Relaxed structures: Fm-3m HfO2(110) on C2/c Ta2O5(100)

3 cells of HfO2(110) on 2 of Ta2O5(100), with [001] along [010]; the film is strained by +3.1% and −4.0% in the plane and −0.6% along its normal. The learned potential PET-MAD placed the film on the substrate, for up to three pairs of terminations. DFT then relaxed up to 6 Å on each side of the interface, with the rest of the substrate held and the rest of the film rigid, and the same atoms of each slab alone.

The interface (33 Hf, 126 O and 24 Ta atoms), relaxed in r2SCAN+rVV10:
183
Lattice="4.8378 0 0 0 11.0218 0 0 0 50.4" pbc="T T F"
O 4.69 2.388 6.602
O 0.137 5.141 6.604
O 4.69 7.898 6.602
O 0.137 10.652 6.604
Ta 3.755 0.892 7.41
O 2.269 2.119 7.417
Ta 1.074 3.646 7.411
O 2.556 4.876 7.416
Ta 3.755 6.403 7.41
O 2.269 7.63 7.417
Ta 1.074 9.157 7.411
O 2.556 10.387 7.416
O 4.342 0.986 9.205
O 0.492 3.737 9.207
O 4.342 6.497 9.205
O 0.492 9.248 9.207
O 2.139 0.108 10.545
O 2.699 2.864 10.544
O 2.139 5.619 10.545
O 2.699 8.375 10.544
Ta 3.644 1.339 10.938
Ta 1.195 4.095 10.939
Ta 3.644 6.85 10.938
Ta 1.195 9.606 10.939
O 0.348 2.291 11.753
O 4.49 5.046 11.753
O 0.348 7.802 11.753
O 4.49 10.557 11.753
O 2.767 1.221 12.857
O 2.071 3.976 12.857
O 2.767 6.731 12.857
O 2.071 9.487 12.857
Ta 1.231 2.188 13.674
Ta 3.607 4.943 13.674
Ta 1.231 7.699 13.674
Ta 3.607 10.454 13.674
O 0.273 0.659 14.06
O 4.565 3.414 14.06
O 0.273 6.17 14.06
O 4.565 8.925 14.06
O 1.959 2.548 15.405
O 2.879 5.304 15.405
O 1.959 8.059 15.405
O 2.879 10.815 15.405
O 4.565 1.682 16.75
O 0.273 4.437 16.75
O 4.565 7.193 16.75
O 0.273 9.948 16.75
Ta 3.607 0.153 17.136
Ta 1.231 2.908 17.136
Ta 3.607 5.664 17.136
Ta 1.231 8.419 17.136
O 2.071 1.12 17.953
O 2.767 3.876 17.953
O 2.071 6.631 17.953
O 2.767 9.387 17.953
O 0.373 2.783 19.026
O 4.529 5.568 19.028
O 4.484 0.058 19.096
O 0.344 8.31 19.104
Ta 3.626 3.74 19.738
Ta 1.167 1.023 19.944
Ta 1.18 6.53 19.945
Ta 3.651 9.296 19.92
O 2.728 2.234 20.265
O 2.243 5.024 20.318
O 2.682 7.768 20.284
O 2.125 10.514 20.29
O 4.648 4.115 21.332
O 0.561 1.448 21.68
O 0.53 6.777 21.691
O 4.271 9.639 21.693
Ta 3.789 4.409 22.917
O 2.241 3.321 23.068
O 2.787 6.002 23.067
O 2.615 0.463 23.199
O 2.033 8.765 23.191
Ta 1.26 1.723 23.506
Ta 1.281 7.044 23.535
Ta 3.564 9.841 23.475
O 4.483 8.113 24.047
O 0.13 0.15 24.066
O 4.562 3.008 24.067
O 0.237 5.324 24.091
O 1.533 1.743 25.533
O 1.573 7.069 25.481
O 3.4 9.837 25.594
Hf 4.651 4.221 25.911
Hf 4.758 0.476 26.092
Hf 4.657 8.029 26.086
O 3.906 6.072 26.289
O 3.95 2.379 26.415
O 0.91 9.729 26.373
O 1.452 4.275 26.926
Hf 2.357 2.389 27.637
Hf 2.403 6.129 27.714
O 3.472 0.373 27.776
O 3.408 8.114 27.765
Hf 2.239 9.786 27.801
O 1.075 0.738 27.881
O 3.607 4.253 27.907
O 1 7.678 27.936
O 1.24 5.673 29.445
O 3.454 2.292 29.546
O 1.069 2.62 29.478
O 3.584 6.221 29.55
O 1.101 9.77 29.519
Hf 4.656 0.605 29.561
Hf 4.629 8.016 29.574
Hf 4.616 4.238 29.653
O 3.549 9.772 29.693
O 1.011 0.566 31.352
O 3.405 0.566 31.352
Hf 2.208 2.404 31.352
O 1.011 4.24 31.352
O 3.405 4.239 31.352
Hf 2.208 6.077 31.352
O 1.011 7.914 31.352
O 3.405 7.913 31.352
Hf 2.208 9.751 31.352
Hf 4.627 0.567 33.123
O 0.987 2.402 33.123
O 3.43 2.403 33.123
Hf 4.627 4.24 33.123
O 0.987 6.076 33.123
O 3.43 6.077 33.123
Hf 4.627 7.914 33.123
O 0.987 9.75 33.123
O 3.43 9.751 33.123
O 1.011 0.566 34.893
O 3.405 0.566 34.894
Hf 2.208 2.404 34.894
O 1.011 4.24 34.893
O 3.405 4.239 34.894
Hf 2.208 6.077 34.894
O 1.011 7.914 34.893
O 3.405 7.913 34.894
Hf 2.208 9.751 34.894
Hf 4.627 0.567 36.664
O 0.987 2.402 36.665
O 3.43 2.403 36.664
Hf 4.627 4.24 36.664
O 0.987 6.076 36.665
O 3.43 6.077 36.664
Hf 4.627 7.914 36.664
O 0.987 9.75 36.665
O 3.43 9.751 36.664
O 1.011 0.566 38.435
O 3.405 0.566 38.436
Hf 2.208 2.404 38.435
O 1.011 4.24 38.435
O 3.405 4.239 38.436
Hf 2.208 6.077 38.435
O 1.011 7.914 38.435
O 3.405 7.913 38.436
Hf 2.208 9.751 38.435
Hf 4.628 0.571 40.145
Hf 4.628 4.245 40.145
Hf 4.628 7.919 40.145
O 1.002 2.402 40.213
O 3.441 2.402 40.209
O 1.002 6.076 40.213
O 3.441 6.076 40.209
O 1.002 9.75 40.213
O 3.441 9.75 40.209
O 1.006 0.564 41.975
O 3.388 0.566 41.977
O 1.006 4.238 41.975
O 3.388 4.24 41.977
O 1.006 7.912 41.975
O 3.388 7.914 41.977
Hf 2.204 2.401 42.118
Hf 2.204 6.075 42.118
Hf 2.204 9.749 42.118
Hf 4.622 0.567 43.553
Hf 4.622 4.241 43.553
Hf 4.622 7.915 43.553
O 0.964 2.4 43.778
O 3.459 2.403 43.781
O 0.964 6.074 43.778
O 3.459 6.077 43.781
O 0.964 9.747 43.778
O 3.459 9.751 43.781

The strained slab of Fm-3m HfO2(110) alone (33 Hf and 66 O atoms), relaxed in r2SCAN+rVV10:
99
Lattice="4.8378 0 0 0 11.0218 0 0 0 32" pbc="T T F"
O 1.323 1.869 7.024
O 3.437 6.139 7.139
O 1.01 9.738 7.216
O 3.481 9.658 7.224
O 3.756 2.584 7.29
O 0.979 6.164 7.285
Hf 4.79 0.486 7.407
Hf 4.543 4.466 7.42
Hf 4.646 7.951 7.46
Hf 2.284 2.35 8.753
O 3.468 0.556 8.947
O 1.036 4.108 8.867
Hf 2.199 6.114 8.945
Hf 2.272 9.756 8.893
O 3.421 7.862 9.046
O 1.072 0.529 9.102
O 3.414 4.391 9.061
O 1.032 7.986 9.066
O 3.432 2.395 10.729
O 1.002 6.014 10.702
Hf 4.662 0.583 10.834
O 1.002 2.419 10.807
Hf 4.653 4.186 10.826
O 3.444 9.749 10.755
O 1 9.754 10.848
O 3.447 6.118 10.861
Hf 4.639 7.934 10.854
O 1.035 0.566 12.56
O 3.429 0.565 12.561
Hf 2.232 2.403 12.561
O 1.035 4.24 12.56
O 3.429 4.239 12.561
Hf 2.232 6.077 12.561
O 1.035 7.914 12.56
O 3.429 7.913 12.561
Hf 2.232 9.751 12.561
Hf 4.651 0.566 14.332
O 1.01 2.402 14.332
O 3.454 2.403 14.331
Hf 4.651 4.24 14.332
O 1.01 6.076 14.332
O 3.454 6.077 14.331
Hf 4.651 7.914 14.332
O 1.01 9.75 14.332
O 3.454 9.751 14.331
O 1.035 0.566 16.102
O 3.429 0.565 16.103
Hf 2.232 2.403 16.102
O 1.035 4.24 16.102
O 3.429 4.239 16.103
Hf 2.232 6.077 16.102
O 1.035 7.914 16.102
O 3.429 7.913 16.103
Hf 2.232 9.751 16.102
Hf 4.651 0.566 17.873
O 1.01 2.402 17.874
O 3.454 2.403 17.873
Hf 4.651 4.24 17.873
O 1.01 6.076 17.874
O 3.454 6.077 17.873
Hf 4.651 7.914 17.873
O 1.01 9.75 17.874
O 3.454 9.751 17.873
O 1.035 0.566 19.644
O 3.429 0.565 19.644
Hf 2.232 2.403 19.644
O 1.035 4.24 19.644
O 3.429 4.239 19.644
Hf 2.232 6.077 19.644
O 1.035 7.914 19.644
O 3.429 7.913 19.644
Hf 2.232 9.751 19.644
Hf 4.652 0.571 21.354
O 1.026 2.402 21.422
O 3.465 2.402 21.418
Hf 4.652 4.245 21.354
O 1.026 6.075 21.422
O 3.465 6.076 21.418
Hf 4.652 7.918 21.354
O 1.026 9.749 21.422
O 3.465 9.75 21.418
O 1.03 0.564 23.183
O 3.412 0.566 23.186
O 1.03 4.238 23.183
O 3.412 4.24 23.186
O 1.03 7.912 23.183
O 3.412 7.914 23.186
Hf 2.228 2.401 23.327
Hf 2.228 6.075 23.327
Hf 2.228 9.749 23.327
Hf 4.646 0.567 24.762
Hf 4.646 4.241 24.762
Hf 4.646 7.915 24.762
O 0.987 2.399 24.987
O 3.483 2.403 24.99
O 0.987 6.073 24.987
O 3.483 6.077 24.99
O 0.987 9.747 24.987
O 3.483 9.751 24.99
